Relaxed structures from a DFT study of these cases:
- the reaction Mg(NH2)* + Cl* + NH3(g) → Mg(NH2)2* + HCl(g) at a top Mg atom (originally bonded to 5 Cl) on MgCl2(10-14)
- the reaction Mg(NH2)2* → Mg vacancy + Mg(NH2)2(g) at a top Mg atom (originally bonded to 5 Cl) on MgCl2(10-14)
- the reaction Mg* + 2 Cl* → Mg vacancy + MgCl2(g) at a top Mg atom (originally bonded to 5 Cl) on MgCl2(10-14)
- the reaction Mg* + 2 Cl* + 2 NH3(g) → Mg vacancy + Mg(NH2)2(g) + 2 HCl(g) at a top Mg atom (originally bonded to 5 Cl) on MgCl2(10-14)
- the etch reaction MgCl2(s) + 2 NH3(g) → Mg(NH2)2(g) + 2 HCl(g) of bulk MgCl2 (R-3m)
- a top Mg atom (originally bonded to 5 Cl) carrying 1 NH2 (the surface has 1 Cl fewer) on MgCl2(10-14)
- a top Mg atom (originally bonded to 5 Cl) carrying 2 NH2 (the surface has 2 Cl fewer) on MgCl2(10-14)

They can include metastable forms and reference structures, such as a clean host or a free molecule. Learned potentials proposed many of the starting structures, and made any amorphous part.

A slab (46 Cl, 4 H, 24 Mg and 2 N atoms), relaxed in r2SCAN+rVV10 with the first 18 atoms held:
76
Lattice="13.0282 0 0 -5.1109 11.9838 0 0 0 27.5" pbc="T T F"
Cl 9.892 1.832 6.002
Cl 6.869 3.83 6.003
Cl 3.846 5.826 6.003
Cl 0.823 7.823 6.002
Cl -2.2 9.82 6
Cl 7.805 11.818 6
Cl 5.068 1.102 6.438
Cl 2.045 3.099 6.439
Cl -0.978 5.096 6.438
Cl 9.027 7.093 6.437
Cl 6.004 9.091 6.437
Cl 2.981 11.088 6.437
Mg 7.574 1.609 6.532
Mg 4.551 3.606 6.533
Mg 1.528 5.603 6.533
Mg -1.496 7.6 6.531
Mg 8.51 9.597 6.531
Mg 5.486 11.595 6.531
Mg 4.954 0.936 8.918
Mg 1.935 2.935 8.927
Mg -1.084 4.936 8.925
Mg 8.919 6.928 8.926
Mg 5.897 8.923 8.918
Mg 2.871 10.923 8.91
Cl 2.512 0.512 8.989
Cl 7.427 1.383 8.958
Cl -0.507 2.523 8.984
Cl 4.41 3.386 8.958
Cl 9.498 4.519 8.984
Cl 1.391 5.393 8.956
Cl 6.464 6.508 8.988
Cl -1.635 7.392 8.955
Cl 3.437 8.5 8.975
Cl 8.364 9.382 8.957
Cl 0.42 10.492 8.975
Cl 5.338 11.371 8.958
Cl 4.902 0.831 11.446
Cl 9.988 1.975 11.401
Cl 1.886 2.848 11.445
Cl 6.977 3.952 11.419
Cl -1.133 4.862 11.442
Cl 8.858 6.848 11.444
Cl 5.82 8.832 11.445
Cl 2.804 10.821 11.445
Cl 7.876 11.965 11.421
Mg 2.426 0.425 11.519
Mg -0.575 2.44 11.528
Mg 9.446 4.424 11.526
Cl 3.934 5.941 11.454
Mg 6.417 6.395 11.516
Cl 0.903 7.943 11.462
Mg 3.372 8.375 11.479
Cl -2.129 9.946 11.454
Mg 0.329 10.384 11.479
H 7.187 0.973 13.567
H 5.04 10.985 13.605
Mg 9.718 1.573 13.8
Mg 6.906 3.548 13.826
Mg 7.527 11.744 13.825
Mg 3.844 5.677 13.877
Mg 0.772 7.748 13.888
Mg -2.34 9.76 13.875
Cl 2.305 0.232 13.975
Cl -0.692 2.267 13.978
Cl 9.336 4.246 13.978
Cl 6.289 6.206 13.974
Cl 3.289 8.263 13.966
Cl 0.26 10.263 13.965
N 7.667 1.655 14.154
N 5.489 11.706 14.17
Cl 4.555 3.444 14.39
Cl 1.518 5.539 14.437
Cl -1.554 7.567 14.435
Cl 8.355 9.541 14.388
H 7.431 1.33 15.091
H 5.298 11.382 15.117

A slab (46 Cl, 4 H, 24 Mg and 2 N atoms), relaxed in r2SCAN+rVV10 with the first 18 atoms held:
76
Lattice="13.0282 0 0 -5.1109 11.9838 0 0 0 27.5" pbc="T T F"
Cl 9.892 1.832 6.002
Cl 6.869 3.83 6.003
Cl 3.846 5.826 6.003
Cl 0.823 7.823 6.002
Cl -2.2 9.82 6
Cl 7.805 11.818 6
Cl 5.068 1.102 6.438
Cl 2.045 3.099 6.439
Cl -0.978 5.096 6.438
Cl 9.027 7.093 6.437
Cl 6.004 9.091 6.437
Cl 2.981 11.088 6.437
Mg 7.574 1.609 6.532
Mg 4.551 3.606 6.533
Mg 1.528 5.603 6.533
Mg -1.496 7.6 6.531
Mg 8.51 9.597 6.531
Mg 5.486 11.595 6.531
Mg 4.96 0.944 8.912
Mg 1.93 2.934 8.909
Mg -1.091 4.933 8.917
Cl 1.396 5.393 8.946
Mg 8.921 6.921 8.938
Mg 5.895 8.921 8.927
Mg 2.874 10.931 8.921
Cl 2.519 0.505 8.976
Cl 7.429 1.389 8.96
Cl -0.509 2.51 8.953
Cl 4.412 3.387 8.957
Cl 9.5 4.531 9.04
Cl 6.457 6.504 8.988
Cl -1.637 7.399 8.955
Cl 3.435 8.507 8.992
Cl 8.358 9.377 8.961
Cl 0.417 10.504 8.979
Cl 5.34 11.368 8.963
Cl 10.009 1.971 11.423
Cl 1.891 2.84 11.403
Cl 6.985 3.946 11.416
Cl -1.053 4.875 11.402
Cl -2.132 9.959 11.448
Mg 2.413 0.428 11.492
Cl 4.9 0.846 11.457
Mg -0.585 2.429 11.479
Cl 3.907 5.949 11.455
Mg 6.403 6.382 11.506
Cl 8.827 6.868 11.474
Cl 0.892 7.959 11.466
Mg 3.373 8.411 11.5
Cl 5.818 8.805 11.473
Mg 0.336 10.396 11.478
Cl 2.791 10.834 11.458
Cl 7.875 11.951 11.454
Mg 9.513 4.449 11.659
Mg 6.381 3.481 13.683
N 9.691 4.191 13.705
H 7.276 1.125 13.852
Mg 9.666 2.131 13.873
Cl -0.544 2.338 13.93
H 10.58 4.625 13.949
Mg 3.64 5.717 13.857
Mg 0.693 7.793 13.884
Mg -2.395 9.78 13.859
Mg 7.614 11.863 13.885
Cl 2.325 0.248 13.975
Cl 6.223 5.993 14.017
Cl 3.253 8.218 13.987
Cl 0.224 10.264 13.979
N 7.611 1.987 14.287
Cl 4.117 3.408 14.296
H 9.027 4.719 14.266
Cl -1.647 7.581 14.414
Cl 8.302 9.611 14.397
Cl 1.335 5.581 14.465
Cl 5.294 11.836 14.484
H 7.495 1.785 15.279

A slab (46 Cl, 4 H, 24 Mg and 2 N atoms), relaxed in r2SCAN+rVV10 with the first 18 atoms held:
76
Lattice="13.0282 0 0 -5.1109 11.9838 0 0 0 27.5" pbc="T T F"
Cl 9.892 1.832 6.002
Cl 6.869 3.83 6.003
Cl 3.846 5.826 6.003
Cl 0.823 7.823 6.002
Cl -2.2 9.82 6
Cl 7.805 11.818 6
Cl 5.068 1.102 6.438
Cl 2.045 3.099 6.439
Cl -0.978 5.096 6.438
Cl 9.027 7.093 6.437
Cl 6.004 9.091 6.437
Cl 2.981 11.088 6.437
Mg 7.574 1.609 6.532
Mg 4.551 3.606 6.533
Mg 1.528 5.603 6.533
Mg -1.496 7.6 6.531
Mg 8.51 9.597 6.531
Mg 5.486 11.595 6.531
Mg 4.954 0.948 8.917
Mg 1.925 2.931 8.934
Mg -1.094 4.921 8.946
Mg 8.919 6.918 8.932
Mg 5.907 8.926 8.916
Mg 2.89 10.952 8.888
Cl 2.525 0.507 8.987
Cl 7.433 1.394 8.957
Cl -0.508 2.519 9.015
Cl 4.406 3.389 8.955
Cl 9.495 4.518 9.014
Cl 1.383 5.391 8.96
Cl 6.454 6.519 8.984
Cl -1.633 7.385 8.959
Cl 3.432 8.54 9
Cl 8.367 9.379 8.953
Cl 0.459 10.503 9
Cl 5.345 11.38 8.957
Cl 4.917 0.835 11.44
Cl 9.98 1.965 11.357
Cl 1.9 2.838 11.445
Cl 6.94 3.958 11.371
Cl 3.915 5.943 11.429
Cl 8.843 6.859 11.444
Cl 0.929 7.982 11.444
Cl 5.818 8.846 11.441
Cl -2.119 9.929 11.429
Cl 7.895 11.932 11.372
Mg 2.427 0.417 11.525
Cl -1.152 4.833 11.484
Mg 6.41 6.391 11.521
Mg 3.394 8.352 11.491
Mg 0.303 10.395 11.492
Cl 2.851 10.892 11.5
Mg -0.561 2.416 11.609
Mg 9.421 4.428 11.609
Mg 9.12 0.692 13.202
Mg 6.884 3.465 13.758
Mg 7.431 11.688 13.752
H 6.627 0.886 13.865
Mg 3.839 5.661 13.856
Mg 0.765 7.747 13.875
Mg -2.361 9.755 13.855
H 5.147 10.458 13.89
Cl 2.39 0.191 13.954
N 7.435 1.48 14.047
Cl -0.62 2.1 13.993
Cl 9.156 4.253 13.993
Cl 6.222 6.256 13.953
Cl 3.278 8.28 13.958
Cl 0.29 10.256 13.958
N 5.391 11.435 14.054
Cl 4.543 3.428 14.349
Cl 8.333 9.533 14.347
Cl 1.514 5.542 14.405
Cl -1.559 7.573 14.406
H 7.555 1.389 15.057
H 5.27 11.529 15.064

A slab (46 Cl, 4 H, 24 Mg and 2 N atoms), relaxed in r2SCAN+rVV10 with the first 18 atoms held:
76
Lattice="13.0282 0 0 -5.1109 11.9838 0 0 0 27.5" pbc="T T F"
Cl 9.892 1.832 6.002
Cl 6.869 3.83 6.003
Cl 3.846 5.826 6.003
Cl 0.823 7.823 6.002
Cl -2.2 9.82 6
Cl 7.805 11.818 6
Cl 5.068 1.102 6.438
Cl 2.045 3.099 6.439
Cl -0.978 5.096 6.438
Cl 9.027 7.093 6.437
Cl 6.004 9.091 6.437
Cl 2.981 11.088 6.437
Mg 7.574 1.609 6.532
Mg 4.551 3.606 6.533
Mg 1.528 5.603 6.533
Mg -1.496 7.6 6.531
Mg 8.51 9.597 6.531
Mg 5.486 11.595 6.531
Mg 4.964 0.947 8.917
Cl -0.501 2.519 8.94
Mg 1.939 2.94 8.901
Mg -1.1 4.934 8.918
Cl 1.395 5.398 8.944
Mg 8.92 6.906 8.948
Mg 5.892 8.915 8.923
Mg 2.873 10.932 8.92
Cl 2.522 0.509 8.97
Cl 7.434 1.392 8.962
Cl 4.421 3.393 8.956
Cl 6.452 6.496 9.003
Cl -1.646 7.395 8.956
Cl 3.432 8.503 8.982
Cl 8.356 9.365 8.965
Cl 0.423 10.506 8.99
Cl 5.34 11.362 8.961
Cl 9.493 4.519 9.058
Cl 10.058 1.944 11.417
Cl 1.915 2.855 11.384
Cl -1.058 4.881 11.404
Cl -2.137 9.963 11.439
Cl 7.881 11.971 11.431
Mg 2.416 0.429 11.492
Cl 4.899 0.858 11.453
Mg -0.544 2.449 11.456
Cl 6.967 3.933 11.473
Cl 3.889 5.953 11.466
Mg 6.396 6.379 11.517
Cl 8.818 6.836 11.497
Cl 0.877 7.97 11.468
Mg 3.352 8.405 11.481
Cl 5.806 8.805 11.474
Mg 0.334 10.418 11.499
Cl 2.8 10.833 11.458
Mg 9.515 4.406 11.704
Mg 6.253 3.551 13.711
N 9.746 4.095 13.733
H 4.944 11.418 13.731
Mg -2.443 9.799 13.85
Mg 9.97 2.034 13.896
Cl -0.43 2.406 13.919
Mg 3.581 5.766 13.87
Mg 0.632 7.834 13.885
Mg 7.516 11.888 13.854
Cl 2.322 0.249 13.962
H 10.593 4.608 13.975
Cl 6.172 6.019 14.04
Cl 3.241 8.259 13.977
Cl 0.199 10.268 13.986
N 10.613 0.081 14.288
Cl 4.01 3.449 14.303
H 9.049 4.506 14.349
Cl -1.708 7.594 14.394
Cl 8.251 9.638 14.39
Cl 1.293 5.65 14.523
Cl 7.552 1.857 14.581
H 5.296 11.761 15.239

A molecule (4 H, 1 Mg and 2 N atoms), relaxed in r2SCAN+rVV10:
7
pbc="F F F"
Mg 0 -0.001 -0.001
N 1.881 -0.027 0.141
H 2.518 -0.636 -0.352
H 2.451 0.567 0.724
N -1.881 0.026 -0.142
H -2.538 -0.495 0.421
H -2.431 0.568 -0.791
